Relaxed point defects in YZnAsO (R-3m)

Each is one defect in a periodic cell, named by the atoms that it adds and removes. Nearby atoms may have rearranged, and its site needn't be the most stable one. Unless it was free, the lattice is the bulk crystal's, which may come from another functional.

One O vacancy (As14O13Y14Zn14, charge +1, atomic moments summing to 0.5 μB), loosely relaxed in r2SCAN+rVV10:
55
Lattice="-9.8377 -3.4079 0 -7.8702 6.8158 0 -1.9675 -1.136 -10.2604" pbc="T T T"
O -3.925 -0.078 -9.485
O -13.714 3.446 -9.477
O -9.912 3.451 -9.489
O -9.871 -3.417 -9.416
O -15.738 0.001 -9.395
O -11.799 0.036 -9.41
O -7.851 -0.019 -9.411
Y -11.803 -2.279 -8.88
Y -7.875 -2.272 -8.878
Y -17.711 1.142 -8.88
Y -13.764 1.133 -8.877
Y -9.84 1.134 -8.879
Y -5.905 1.122 -8.878
Y -11.808 4.541 -8.818
As -13.76 -1.159 -6.862
As -9.835 -1.149 -6.858
As -15.748 2.269 -6.858
As -7.882 2.274 -6.866
As -5.9 -1.135 -6.844
As -11.797 2.27 -6.842
As -9.837 5.674 -6.841
Zn -5.89 3.397 -6.055
Zn -9.837 -3.403 -5.99
Zn -11.796 -0.004 -6.021
Zn -7.876 0.008 -6.006
Zn -3.932 -0.007 -5.977
Zn -13.776 3.407 -6.022
Zn -9.83 3.415 -5.975
Zn -13.729 -1.162 -4.257
Zn -9.83 -1.152 -4.25
Zn -15.783 2.25 -4.257
Zn -7.884 2.279 -4.25
Zn -9.842 5.68 -4.252
Zn -5.898 -1.122 -4.243
Zn -11.8 2.32 -4.248
As -11.787 0.044 -3.423
As -7.871 0.01 -3.409
As -13.815 3.404 -3.424
As -5.87 3.376 -3.439
As -9.868 -3.414 -3.348
As -3.907 -0.011 -3.341
As -9.834 3.446 -3.338
Y -7.909 -2.268 -1.379
Y -13.769 1.136 -1.367
Y -5.882 1.105 -1.376
Y -9.815 1.172 -1.374
Y -1.966 1.294 -1.439
Y -11.942 4.468 -1.435
Y -7.727 4.467 -1.439
O -5.946 -1.172 -0.84
O -9.844 -1.079 -0.842
O -15.71 2.249 -0.844
O -11.83 2.254 -0.841
O -7.813 2.254 -0.842
O -3.929 2.299 -0.842

One As vacancy (As13O14Y14Zn14, charge -3), loosely relaxed in r2SCAN+rVV10:
55
Lattice="-9.8377 -3.4079 0 -7.8702 6.8158 0 -1.9675 -1.136 -10.2604" pbc="T T T"
O -9.847 3.307 -9.482
O -9.79 -3.426 -9.431
O -15.701 -0.033 -9.38
O -11.8 -0.016 -9.378
O -7.859 -0.026 -9.382
O -4.006 0.009 -9.416
O -13.786 3.368 -9.4
Y -7.863 -2.316 -8.852
Y -17.699 1.122 -8.874
Y -11.792 4.537 -8.851
Y -11.808 -2.441 -8.824
Y -13.732 1.105 -8.808
Y -9.838 1.098 -8.848
Y -5.933 1.138 -8.833
Zn -9.808 5.289 -6.873
As -13.713 -1.339 -6.781
As -9.894 -1.278 -6.798
As -6.018 -1.129 -6.814
As -15.665 2.186 -6.817
As -11.62 2.357 -6.816
As -8.124 2.453 -6.782
Zn -9.947 -3.702 -6.061
Zn -3.808 -0.362 -6.065
Zn -11.84 0.046 -6.079
Zn -7.99 0.095 -6.065
Zn -5.925 3.241 -6.1
Zn -13.699 3.357 -6.063
Zn -9.836 5.624 -4.411
Zn -11.674 2.315 -4.317
Zn -7.988 2.335 -4.281
Zn -9.843 -1.223 -4.235
Zn -5.904 -1.124 -4.235
Zn -3.92 2.199 -4.227
Zn -15.734 2.26 -4.236
As -11.794 0.012 -3.406
As -7.894 0.02 -3.412
As -13.731 3.392 -3.406
As -5.906 3.374 -3.416
As -9.833 -3.445 -3.304
As -3.927 -0.031 -3.302
As -9.845 3.45 -3.274
Y -7.865 -2.296 -1.396
Y -13.751 1.12 -1.367
Y -5.887 1.11 -1.373
Y -1.972 1.108 -1.383
Y -11.776 4.533 -1.371
Y -7.886 4.513 -1.404
Y -9.833 1.13 -1.349
O -9.832 -1.172 -0.787
O -5.908 -1.152 -0.818
O -15.689 2.238 -0.835
O -11.81 2.227 -0.786
O -7.842 2.178 -0.819
O -3.958 2.286 -0.811
O -9.832 5.69 -0.799

One As vacancy (As13O14Y14Zn14, charge -1), loosely relaxed in r2SCAN+rVV10:
55
Lattice="-9.8377 -3.4079 0 -7.8702 6.8158 0 -1.9675 -1.136 -10.2604" pbc="T T T"
O -9.754 -3.364 -9.519
O -15.686 -0.01 -9.4
O -7.834 0.009 -9.369
O -3.897 0.028 -9.405
O -11.8 0.069 -9.398
O -13.739 3.428 -9.382
O -9.81 3.417 -9.407
Y -11.755 -2.252 -8.949
Y -7.841 -2.278 -8.887
Y -17.67 1.153 -8.942
Y -5.868 1.153 -8.867
Y -11.719 4.588 -8.876
Y -9.825 1.128 -8.849
Y -13.77 1.176 -8.85
As -9.869 -1.371 -6.824
As -13.663 -1.225 -6.805
As -5.782 -1.072 -6.793
As -15.918 2.253 -6.83
As -7.965 2.336 -6.801
As -11.741 2.385 -6.797
Zn -11.078 -4.124 -6.745
Zn -13.875 3.399 -6.062
Zn -5.851 3.358 -6.06
Zn -11.694 0.035 -6.041
Zn -7.926 -0.037 -6.005
Zn -9.843 3.759 -5.956
Zn -3.65 -0.147 -5.906
Zn -9.835 -1.255 -4.297
Zn -15.832 2.314 -4.315
Zn -9.806 5.706 -4.296
Zn -13.748 -1.13 -4.219
Zn -5.863 -1.097 -4.193
Zn -11.771 2.291 -4.214
Zn -7.877 2.295 -4.224
As -11.76 0.011 -3.414
As -7.884 0.007 -3.421
As -13.782 3.41 -3.437
As -5.885 3.428 -3.419
As -9.858 -3.426 -3.316
As -3.905 0.027 -3.306
As -9.827 3.439 -3.312
Y -7.846 -2.263 -1.438
Y -13.735 1.142 -1.39
Y -1.921 1.143 -1.387
Y -9.824 1.177 -1.372
Y -5.876 1.158 -1.358
Y -11.777 4.573 -1.365
Y -7.851 4.571 -1.386
O -9.81 -1.088 -0.876
O -15.687 2.251 -0.873
O -5.855 -1.103 -0.846
O -11.809 2.283 -0.815
O -7.828 2.253 -0.811
O -3.92 2.3 -0.816
O -9.818 5.693 -0.792

One As vacancy (As13O14Y14Zn14, charge -2, atomic moments summing to 0.6 μB), relaxed in r2SCAN+rVV10:
55
Lattice="-9.8377 -3.4079 0 -7.8702 6.8158 0 -1.9675 -1.136 -10.2604" pbc="T T T"
O -9.851 3.302 -9.492
O -9.808 -3.434 -9.423
O -15.714 -0.034 -9.386
O -11.809 -0.029 -9.378
O -7.857 -0.034 -9.375
O -3.978 0.009 -9.415
O -13.789 3.367 -9.4
Y -11.805 -2.405 -8.864
Y -7.855 -2.315 -8.856
Y -17.715 1.106 -8.912
Y -9.847 1.097 -8.858
Y -11.785 4.536 -8.89
Y -13.743 1.109 -8.825
Y -5.928 1.136 -8.839
As -13.689 -1.297 -6.792
As -9.88 -1.288 -6.803
As -5.928 -1.106 -6.813
As -15.741 2.178 -6.812
As -11.638 2.396 -6.819
As -8.107 2.433 -6.802
Zn -9.81 5.165 -6.824
Zn -11.791 0.073 -6.073
Zn -5.924 3.232 -6.073
Zn -13.744 3.364 -6.074
Zn -3.754 -0.246 -5.992
Zn -7.955 0.074 -6.046
Zn -9.982 -3.646 -5.94
Zn -9.837 5.609 -4.359
Zn -11.686 2.319 -4.322
Zn -7.995 2.326 -4.304
Zn -9.841 -1.206 -4.219
Zn -5.907 -1.138 -4.234
Zn -15.733 2.244 -4.229
Zn -3.917 2.219 -4.225
As -11.794 0.017 -3.412
As -7.886 0.018 -3.419
As -13.742 3.384 -3.417
As -5.915 3.36 -3.418
As -9.836 -3.443 -3.309
As -3.927 -0.027 -3.325
As -9.846 3.434 -3.279
Y -7.865 -2.298 -1.393
Y -13.752 1.116 -1.371
Y -9.835 1.134 -1.354
Y -5.89 1.104 -1.363
Y -1.975 1.113 -1.385
Y -11.787 4.521 -1.373
Y -7.889 4.496 -1.41
O -15.699 2.234 -0.856
O -9.83 -1.164 -0.813
O -5.916 -1.159 -0.818
O -11.814 2.229 -0.792
O -7.838 2.167 -0.823
O -3.953 2.276 -0.816
O -9.844 5.686 -0.82

One Y vacancy (As14O14Y13Zn14, charge -3), loosely relaxed in r2SCAN+rVV10:
55
Lattice="-9.8377 -3.4079 0 -7.8702 6.8158 0 -1.9675 -1.136 -10.2604" pbc="T T T"
O -3.949 0.466 -9.456
O -14.177 3.158 -9.466
O -9.43 3.196 -9.467
O -9.816 -3.377 -9.401
O -15.744 0 -9.408
O -11.804 -0.022 -9.402
O -7.911 0.014 -9.403
Y -11.812 -2.253 -8.877
Y -7.878 -2.285 -8.878
Y -17.677 1.144 -8.881
Y -13.788 1.107 -8.883
Y -9.832 1.137 -8.884
Y -5.925 1.159 -8.887
As -5.873 -1.15 -6.936
As -11.799 2.277 -6.909
As -9.857 5.673 -6.915
As -13.779 -1.116 -6.78
As -9.834 -1.143 -6.819
As -15.744 2.271 -6.783
As -7.857 2.267 -6.799
Zn -3.934 -0.019 -6.077
Zn -13.725 3.432 -6.089
Zn -9.86 3.431 -6.086
Zn -9.887 -3.434 -5.995
Zn -11.793 0.048 -5.987
Zn -7.811 -0.032 -6.02
Zn -5.908 3.424 -5.939
Zn -5.909 -1.137 -4.332
Zn -11.79 2.23 -4.315
Zn -9.831 5.686 -4.309
Zn -9.847 -1.152 -4.25
Zn -13.801 -1.14 -4.217
Zn -15.73 2.304 -4.225
Zn -7.891 2.276 -4.245
As -9.842 -3.403 -3.358
As -11.813 -0.028 -3.358
As -7.873 -0.002 -3.411
As -3.943 -0.009 -3.415
As -13.726 3.422 -3.412
As -9.856 3.417 -3.417
As -5.932 3.439 -3.344
Y -7.83 -2.244 -1.376
Y -13.771 1.145 -1.381
Y -9.845 1.101 -1.38
Y -5.941 1.159 -1.376
Y -1.978 1.083 -1.274
Y -11.763 4.569 -1.288
Y -7.922 4.583 -1.283
O -9.755 -1.151 -0.858
O -5.919 -1.054 -0.865
O -11.77 2.188 -0.866
O -7.939 2.215 -0.867
O -4.032 2.275 -0.864
O -15.674 2.358 -0.861
O -9.849 5.677 -0.907

One Zn vacancy (As14O14Y14Zn13, charge -2), loosely relaxed in r2SCAN+rVV10:
55
Lattice="-9.8377 -3.4079 0 -7.8702 6.8158 0 -1.9675 -1.136 -10.2604" pbc="T T T"
O -9.822 -3.397 -9.463
O -3.964 0.02 -9.451
O -9.831 3.371 -9.451
O -15.737 0.001 -9.417
O -11.804 0.02 -9.435
O -7.856 -0.01 -9.432
O -13.774 3.401 -9.419
Y -11.81 -2.293 -8.91
Y -7.867 -2.287 -8.899
Y -17.733 1.143 -8.889
Y -13.767 1.133 -8.873
Y -9.828 1.12 -8.901
Y -5.899 1.133 -8.886
Y -11.778 4.549 -8.872
As -9.829 5.681 -6.982
As -13.763 -1.173 -6.85
As -9.83 -1.178 -6.852
As -15.761 2.273 -6.858
As -5.873 -1.123 -6.842
As -11.773 2.278 -6.846
As -7.894 2.282 -6.841
Zn -11.798 -0.002 -6.02
Zn -7.868 -0.003 -6.017
Zn -13.774 3.405 -6.023
Zn -5.883 3.402 -6.027
Zn -9.937 -3.48 -5.916
Zn -3.813 -0.067 -5.903
Zn -9.832 3.545 -5.907
Zn -9.839 -1.207 -4.201
Zn -5.855 -1.093 -4.2
Zn -3.964 2.213 -4.201
Zn -15.775 2.321 -4.217
Zn -11.743 2.284 -4.205
Zn -7.931 2.294 -4.199
As -9.918 -3.463 -3.418
As -11.818 0.002 -3.418
As -7.877 0.002 -3.417
As -3.85 -0.038 -3.406
As -13.761 3.413 -3.418
As -5.903 3.424 -3.425
As -9.844 3.506 -3.404
Y -7.894 -2.285 -1.439
Y -13.772 1.143 -1.387
Y -5.875 1.12 -1.43
Y -1.967 1.121 -1.425
Y -9.838 1.169 -1.425
Y -7.886 4.545 -1.426
Y -11.782 4.561 -1.408
O -9.839 -1.142 -0.868
O -5.889 -1.138 -0.863
O -15.733 2.262 -0.852
O -7.859 2.25 -0.865
O -3.946 2.287 -0.857
O -11.814 2.267 -0.842
O -9.828 5.68 -0.809

One interstitial O atom (As14O15Y14Zn14, charge -2), loosely relaxed in r2SCAN+rVV10:
57
Lattice="-9.8377 -3.4079 0 -7.8702 6.8158 0 -1.9675 -1.136 -10.2604" pbc="T T T"
O -9.841 5.677 -10.232
O -15.708 -0.002 -9.392
O -11.823 0.042 -9.392
O -7.869 0 -9.393
O -4.082 0.094 -9.35
O -13.798 3.375 -9.392
O -9.682 -3.329 -9.346
O -9.849 3.234 -9.349
Y -11.665 4.622 -8.953
Y -11.811 -2.452 -8.948
Y -7.798 -2.259 -8.871
Y -13.772 1.132 -8.872
Y -9.861 1.068 -8.873
Y -17.852 1.214 -8.947
Y -5.951 1.186 -8.873
As -9.844 -1.156 -6.855
As -13.74 -1.142 -6.853
As -15.747 2.238 -6.85
As -5.873 -1.132 -6.849
As -11.81 2.299 -6.84
As -7.884 2.285 -6.847
As -9.84 5.675 -6.793
Zn -9.816 -3.411 -6.012
Zn -11.79 0.029 -5.997
Zn -7.864 0.001 -6.01
Zn -3.938 0.027 -5.957
Zn -13.789 3.419 -5.998
Zn -9.839 3.397 -5.957
Zn -5.89 3.376 -5.995
Zn -9.841 -1.131 -4.269
Zn -15.74 2.242 -4.268
Zn -13.79 -1.107 -4.248
Zn -5.892 -1.146 -4.244
Zn -7.884 2.242 -4.244
Zn -11.817 2.27 -4.226
Zn -9.858 5.68 -4.209
As -9.833 -3.404 -3.425
As -11.797 -0.014 -3.388
As -7.868 -0.027 -3.395
As -3.933 0.033 -3.379
As -13.805 3.405 -3.386
As -9.832 3.42 -3.377
As -5.936 3.409 -3.381
Y -13.726 1.085 -1.357
Y -5.906 1.137 -1.359
Y -9.818 1.204 -1.355
Y -11.877 4.528 -1.356
Y -8.003 -2.344 -1.278
Y -1.83 1.06 -1.28
Y -7.865 4.714 -1.278
O -9.824 -0.963 -0.876
O -15.596 2.179 -0.877
O -9.994 5.599 -0.883
O -5.895 -1.113 -0.841
O -7.852 2.238 -0.841
O -11.809 2.269 -0.841
O -3.964 2.268 -0.841

One interstitial As atom (As15O14Y14Zn14, charge +1), loosely relaxed in r2SCAN+rVV10:
57
Lattice="-9.8377 -3.4079 0 -7.8702 6.8158 0 -1.9675 -1.136 -10.2604" pbc="T T T"
O -3.93 -0.027 -9.46
O -9.859 -3.428 -9.446
O -15.742 -0.053 -9.438
O -11.807 -0.058 -9.444
O -7.878 -0.032 -9.438
O -13.766 3.37 -9.44
O -9.832 3.385 -9.439
Y -11.819 -2.305 -9.046
Y -7.873 -2.325 -8.928
Y -17.686 1.098 -8.923
Y -13.765 1.084 -8.927
Y -9.841 1.113 -8.908
Y -5.918 1.079 -8.929
Y -11.807 4.517 -8.934
As -5.946 -1.221 -6.921
As -15.659 2.189 -6.923
As -11.843 2.284 -6.93
As -7.922 2.281 -6.88
As -9.776 5.441 -6.858
As -13.973 -1.13 -6.843
As -9.636 -1.074 -6.823
As -11.833 -2.337 -6.295
Zn -9.617 -3.528 -5.958
Zn -13.78 3.363 -5.979
Zn -4.091 -0.208 -5.943
Zn -7.715 0.072 -5.921
Zn -11.795 0.162 -5.943
Zn -9.887 3.239 -5.872
Zn -6.053 3.415 -5.901
Zn -9.822 -1.155 -4.216
Zn -5.943 -1.197 -4.243
Zn -15.719 2.204 -4.23
Zn -7.885 2.241 -4.238
Zn -3.982 2.235 -4.23
Zn -11.826 2.252 -4.226
Zn -9.832 5.613 -4.187
As -9.812 -3.451 -3.416
As -3.966 -0.056 -3.412
As -11.828 -0.02 -3.42
As -7.855 -0.014 -3.385
As -13.782 3.37 -3.415
As -9.847 3.35 -3.362
As -5.93 3.372 -3.366
Y -7.864 -2.317 -1.416
Y -13.769 1.095 -1.394
Y -9.839 1.113 -1.418
Y -5.917 1.095 -1.388
Y -1.983 1.092 -1.437
Y -11.815 4.51 -1.39
Y -7.857 4.512 -1.386
O -9.847 -1.182 -0.99
O -5.908 -1.188 -0.868
O -15.72 2.237 -0.869
O -11.813 2.233 -0.872
O -7.879 2.237 -0.856
O -3.936 2.222 -0.884
O -9.839 5.648 -0.883

One interstitial As atom (As15O14Y14Zn14, charge +3), loosely relaxed in r2SCAN+rVV10:
57
Lattice="-9.8377 -3.4079 0 -7.8702 6.8158 0 -1.9675 -1.136 -10.2604" pbc="T T T"
O -15.734 -0.009 -9.473
O -9.867 -3.414 -9.427
O -7.842 -0.026 -9.433
O -3.916 -0.018 -9.428
O -11.807 0.065 -9.419
O -13.776 3.428 -9.446
O -9.847 3.413 -9.445
Y -17.712 1.099 -8.964
Y -5.863 1.139 -8.96
Y -13.806 1.168 -8.967
Y -11.802 4.538 -8.996
Y -7.889 -2.286 -8.938
Y -11.804 -2.242 -8.916
Y -9.81 1.132 -8.935
As -9.841 -1.103 -6.889
As -13.731 -0.961 -6.938
As -7.734 2.145 -6.938
As -15.914 2.231 -6.929
As -11.786 2.307 -6.855
As -5.881 -1.151 -6.844
As -9.819 5.676 -6.832
Zn -3.922 0.282 -6.099
Zn -14.009 3.255 -6.097
Zn -9.55 3.309 -6.082
Zn -5.903 3.412 -6.003
Zn -9.857 -3.319 -5.934
Zn -7.884 -0.053 -5.918
Zn -11.753 0.032 -5.912
As -11.818 4.52 -5.503
Zn -13.801 -1.076 -4.315
Zn -9.84 -1.139 -4.299
Zn -15.81 2.199 -4.309
Zn -7.805 2.236 -4.312
Zn -6.02 -1.085 -4.069
Zn -9.754 5.745 -4.085
Zn -11.805 2.155 -4.031
As -3.955 0.045 -3.497
As -13.831 3.377 -3.499
As -9.795 3.393 -3.493
As -9.775 -3.368 -3.384
As -11.808 -0.086 -3.38
As -7.952 0.039 -3.367
As -5.907 3.393 -3.414
Y -7.894 -2.261 -1.373
Y -13.785 1.117 -1.419
Y -5.897 1.135 -1.39
Y -1.948 1.137 -1.391
Y -9.839 1.154 -1.369
Y -7.85 4.534 -1.412
Y -11.82 4.556 -1.407
O -5.909 -1.159 -0.896
O -9.846 -1.101 -0.852
O -3.922 2.247 -0.894
O -15.737 2.261 -0.896
O -11.818 2.304 -0.918
O -7.85 2.271 -0.879
O -9.851 5.665 -0.924

One interstitial As atom (As15O14Y14Zn14, charge -1), loosely relaxed in r2SCAN+rVV10:
57
Lattice="-9.8377 -3.4079 0 -7.8702 6.8158 0 -1.9675 -1.136 -10.2604" pbc="T T T"
O -7.927 2.436 -10.066
O -9.868 -3.35 -9.403
O -7.892 -0.13 -9.37
O -11.723 0.003 -9.384
O -15.405 0.075 -9.425
O -4.12 0.281 -9.387
O -14.078 3.344 -9.397
As -10.084 4.266 -9.063
Y -17.285 1.171 -8.989
Y -6.137 1.36 -8.976
Y -11.895 -2.286 -8.899
Y -8.05 -2.28 -8.854
Y -4.692 -1.863 -8.943
Y -13.597 1.181 -8.873
Y -9.704 1.173 -8.895
As -9.952 5.616 -7.005
As -13.772 -1.12 -6.885
As -9.957 -1.159 -6.799
As -6.175 -0.997 -6.779
As -15.698 2.268 -6.793
As -11.766 2.36 -6.825
As -7.979 2.398 -6.762
Zn -4.081 0 -6.09
Zn -9.844 -3.477 -6.03
Zn -11.877 0.103 -5.99
Zn -5.896 3.367 -6.044
Zn -13.737 3.507 -6.013
Zn -8.089 0.135 -5.912
Zn -9.888 3.515 -5.768
Zn -13.681 -1.122 -4.345
Zn -15.742 2.24 -4.253
Zn -9.838 -1.176 -4.212
Zn -6 -1.126 -4.244
Zn -11.78 2.287 -4.238
Zn -7.865 2.32 -4.194
Zn -9.891 5.663 -4.021
As -3.992 0.023 -3.563
As -13.785 3.411 -3.461
As -9.852 -3.46 -3.382
As -11.771 0.018 -3.39
As -7.908 0.044 -3.368
As -5.812 3.374 -3.44
As -9.81 3.444 -3.245
Y -7.91 -2.193 -1.383
Y -13.658 1.12 -1.392
Y -2.017 1.209 -1.368
Y -12.006 4.545 -1.397
Y -9.818 1.15 -1.348
Y -5.885 1.2 -1.323
Y -7.34 4.419 -1.311
O -3.915 2.267 -0.951
O -15.385 2.488 -0.954
O -6.016 -1.08 -0.88
O -7.915 2.224 -0.862
O -11.7 2.306 -0.864
O -9.875 -1.118 -0.841
O -2.731 -0.762 -0.813

One interstitial As atom (As15O14Y14Zn14, charge -3), loosely relaxed in r2SCAN+rVV10:
57
Lattice="-9.8377 -3.4079 0 -7.8702 6.8158 0 -1.9675 -1.136 -10.2604" pbc="T T T"
O -10.132 -3.241 -9.354
O -11.712 -0.018 -9.386
O -3.935 0.003 -9.412
O -7.909 0.1 -9.383
O -9.903 3.338 -9.386
O -13.464 3.547 -9.358
O -15.726 -0.33 -9.348
Y -7.906 -2.273 -8.922
Y -11.906 -2.205 -8.877
Y -5.914 1.018 -8.876
Y -17.712 1.111 -8.933
Y -13.756 1.144 -8.929
Y -9.842 1.139 -8.868
Y -11.704 4.59 -8.87
As -9.822 -1.126 -6.85
As -15.727 2.28 -6.87
As -5.907 -1.168 -6.844
As -13.797 -1.129 -6.836
As -11.812 2.255 -6.842
As -7.874 2.288 -6.832
As -9.801 5.689 -6.84
Zn -9.803 -3.388 -6.008
Zn -11.804 -0.016 -5.997
Zn -7.854 0.019 -6.003
Zn -3.93 -0.005 -6.013
Zn -13.77 3.392 -5.954
Zn -9.853 3.412 -5.998
Zn -5.911 3.441 -6.007
Zn -13.797 -1.153 -4.26
Zn -5.898 -1.164 -4.25
Zn -9.842 -1.128 -4.271
Zn -11.843 2.246 -4.255
Zn -15.738 2.288 -4.307
Zn -9.826 5.669 -4.263
Zn -7.88 2.282 -4.246
As -9.834 -3.394 -3.422
As -11.823 -0.016 -3.422
As -7.851 -0.007 -3.424
As -3.931 -0.012 -3.432
As -13.785 3.402 -3.391
As -9.882 3.395 -3.416
As -5.903 3.439 -3.418
Y -9.745 1.068 -1.387
Y -1.969 1.137 -1.397
Y -5.893 1.259 -1.385
Y -7.975 4.497 -1.393
Y -7.901 -2.296 -1.34
Y -13.732 1.142 -1.336
Y -11.812 4.585 -1.326
O -9.934 -1.119 -0.879
O -5.881 -0.8 -0.91
O -16.039 2.114 -0.907
O -11.539 2.067 -0.911
O -3.903 2.177 -0.877
O -7.877 2.272 -0.852
O -9.774 5.757 -0.878
As -13.776 3.413 0

One interstitial As atom (As15O14Y14Zn14, charge +2, atomic moments summing to 0.6 μB), loosely relaxed in r2SCAN+rVV10:
57
Lattice="-9.8377 -3.4079 0 -7.8702 6.8158 0 -1.9675 -1.136 -10.2604" pbc="T T T"
O -15.736 -0.001 -9.455
O -13.77 3.423 -9.453
O -9.854 -3.405 -9.437
O -11.8 0.035 -9.432
O -7.851 -0.02 -9.438
O -3.924 -0.019 -9.431
O -9.852 3.419 -9.441
Y -13.789 1.159 -8.957
Y -11.81 4.54 -9.014
Y -7.885 -2.294 -8.938
Y -11.807 -2.247 -8.918
Y -17.71 1.11 -8.946
Y -9.806 1.131 -8.933
Y -5.873 1.133 -8.945
As -9.863 -1.094 -6.884
As -6.003 -1.119 -6.867
As -13.772 -1.011 -6.929
As -15.861 2.231 -6.918
As -11.771 2.18 -6.895
As -7.755 2.176 -6.927
As -9.711 5.73 -6.849
Zn -3.896 0.272 -5.989
Zn -13.991 3.221 -5.97
Zn -9.564 3.311 -5.994
Zn -5.914 3.411 -5.969
As -11.836 4.519 -6.047
Zn -9.762 -3.295 -5.908
Zn -11.799 -0.058 -5.878
Zn -7.963 0.003 -5.886
Zn -13.791 -1.082 -4.242
Zn -9.846 -1.128 -4.243
Zn -5.954 -1.119 -4.172
Zn -15.799 2.235 -4.243
Zn -7.828 2.238 -4.24
Zn -9.799 5.712 -4.181
Zn -11.803 2.24 -4.122
As -3.945 0.041 -3.454
As -9.819 -3.377 -3.381
As -11.803 -0.02 -3.374
As -7.902 0.009 -3.365
As -13.82 3.388 -3.434
As -9.801 3.403 -3.445
As -5.912 3.406 -3.405
Y -7.888 -2.273 -1.385
Y -13.783 1.136 -1.405
Y -5.889 1.134 -1.396
Y -1.962 1.146 -1.404
Y -9.827 1.153 -1.383
Y -7.862 4.533 -1.412
Y -11.813 4.553 -1.429
O -5.901 -1.152 -0.892
O -9.847 -1.118 -0.859
O -15.749 2.257 -0.878
O -11.808 2.295 -0.902
O -7.844 2.27 -0.873
O -3.927 2.265 -0.881
O -9.847 5.673 -0.947

One interstitial Y atom (As14O14Y15Zn14, charge +3), loosely relaxed in r2SCAN+rVV10:
57
Lattice="-9.8377 -3.4079 0 -7.8702 6.8158 0 -1.9675 -1.136 -10.2604" pbc="T T T"
O -9.841 -3.403 -9.401
O -15.735 -0.008 -9.447
O -11.816 0.028 -9.401
O -7.867 -0.011 -9.421
O -3.924 -0.031 -9.38
O -13.765 3.43 -9.389
O -9.852 3.417 -9.398
Y -11.788 -2.258 -8.885
Y -7.889 -2.258 -8.899
Y -17.71 1.116 -8.933
Y -13.791 1.146 -8.933
Y -9.832 1.124 -8.9
Y -5.892 1.127 -8.932
Y -11.797 4.532 -8.929
As -9.836 -1.128 -6.877
As -13.765 -0.974 -6.922
As -15.888 2.208 -6.917
As -7.735 2.171 -6.922
As -5.928 -1.143 -6.793
As -11.787 2.237 -6.794
As -9.813 5.705 -6.786
Zn -3.945 0.262 -6.228
Zn -13.984 3.261 -6.222
Zn -9.595 3.299 -6.223
Zn -5.909 3.411 -5.952
Zn -9.821 -3.339 -5.944
Zn -11.765 -0.034 -5.942
Zn -7.917 -0.018 -5.943
Y -11.803 4.546 -5.13
Zn -13.818 -1.1 -4.32
Zn -9.84 -1.137 -4.308
Zn -15.754 2.2 -4.315
Zn -7.828 2.295 -4.317
Zn -6.143 -1.023 -4.043
Zn -11.787 2.014 -4.032
Zn -9.626 5.83 -4.044
As -3.952 0.038 -3.471
As -13.795 3.386 -3.478
As -9.813 3.421 -3.471
As -5.906 3.397 -3.384
As -9.688 -3.343 -3.346
As -11.821 -0.159 -3.345
As -8.007 0.101 -3.341
Y -13.791 1.122 -1.383
Y -5.907 1.151 -1.368
Y -7.849 4.531 -1.368
Y -7.866 -2.25 -1.333
Y -9.85 1.148 -1.333
Y -1.947 1.13 -1.339
Y -11.809 4.558 -1.339
O -5.886 -1.143 -0.87
O -3.923 2.246 -0.865
O -15.735 2.269 -0.866
O -11.819 2.306 -0.891
O -9.843 5.663 -0.879
O -9.842 -1.126 -0.821
O -7.873 2.282 -0.847

One interstitial Y atom (As14O14Y15Zn14, charge +2, atomic moments summing to 0.7 μB), loosely relaxed in r2SCAN+rVV10:
57
Lattice="-9.8377 -3.4079 0 -7.8702 6.8158 0 -1.9675 -1.136 -10.2604" pbc="T T T"
O -9.834 -3.396 -9.409
O -15.733 -0.006 -9.441
O -11.811 0.024 -9.403
O -7.875 -0.004 -9.425
O -3.926 -0.024 -9.397
O -13.769 3.428 -9.391
O -9.844 3.413 -9.403
Y -11.79 -2.264 -8.887
Y -7.886 -2.251 -8.892
Y -17.708 1.126 -8.919
Y -13.781 1.149 -8.917
Y -9.839 1.133 -8.893
Y -5.892 1.124 -8.929
Y -11.796 4.542 -8.928
As -9.852 -1.121 -6.873
As -13.762 -0.999 -6.914
As -15.879 2.21 -6.91
As -7.742 2.175 -6.917
As -5.954 -1.133 -6.836
As -11.789 2.26 -6.809
As -9.779 5.709 -6.838
Zn -3.941 0.211 -6.255
Zn -13.989 3.296 -6.221
Zn -9.588 3.335 -6.21
Zn -7.917 -0.023 -5.95
Zn -5.9 3.406 -5.959
Zn -9.827 -3.343 -5.948
Zn -11.777 0.002 -5.949
Y -11.805 4.545 -5.129
Zn -13.811 -1.136 -4.316
Zn -9.842 -1.13 -4.305
Zn -15.754 2.208 -4.312
Zn -7.822 2.303 -4.313
Zn -6.148 -1.065 -4.054
Zn -11.808 2.066 -4.002
Zn -9.626 5.787 -4.041
As -3.95 0.018 -3.454
As -9.704 -3.345 -3.354
As -11.824 -0.136 -3.357
As -13.834 3.381 -3.421
As -9.79 3.401 -3.427
As -5.887 3.397 -3.389
As -7.995 0.1 -3.35
Y -13.788 1.129 -1.38
Y -5.898 1.143 -1.376
Y -1.956 1.124 -1.353
Y -7.849 4.525 -1.375
Y -7.867 -2.258 -1.346
Y -9.845 1.149 -1.339
Y -11.809 4.55 -1.34
O -5.892 -1.137 -0.865
O -15.741 2.263 -0.856
O -11.812 2.299 -0.872
O -3.926 2.25 -0.866
O -9.836 5.663 -0.877
O -9.843 -1.129 -0.826
O -7.863 2.277 -0.843
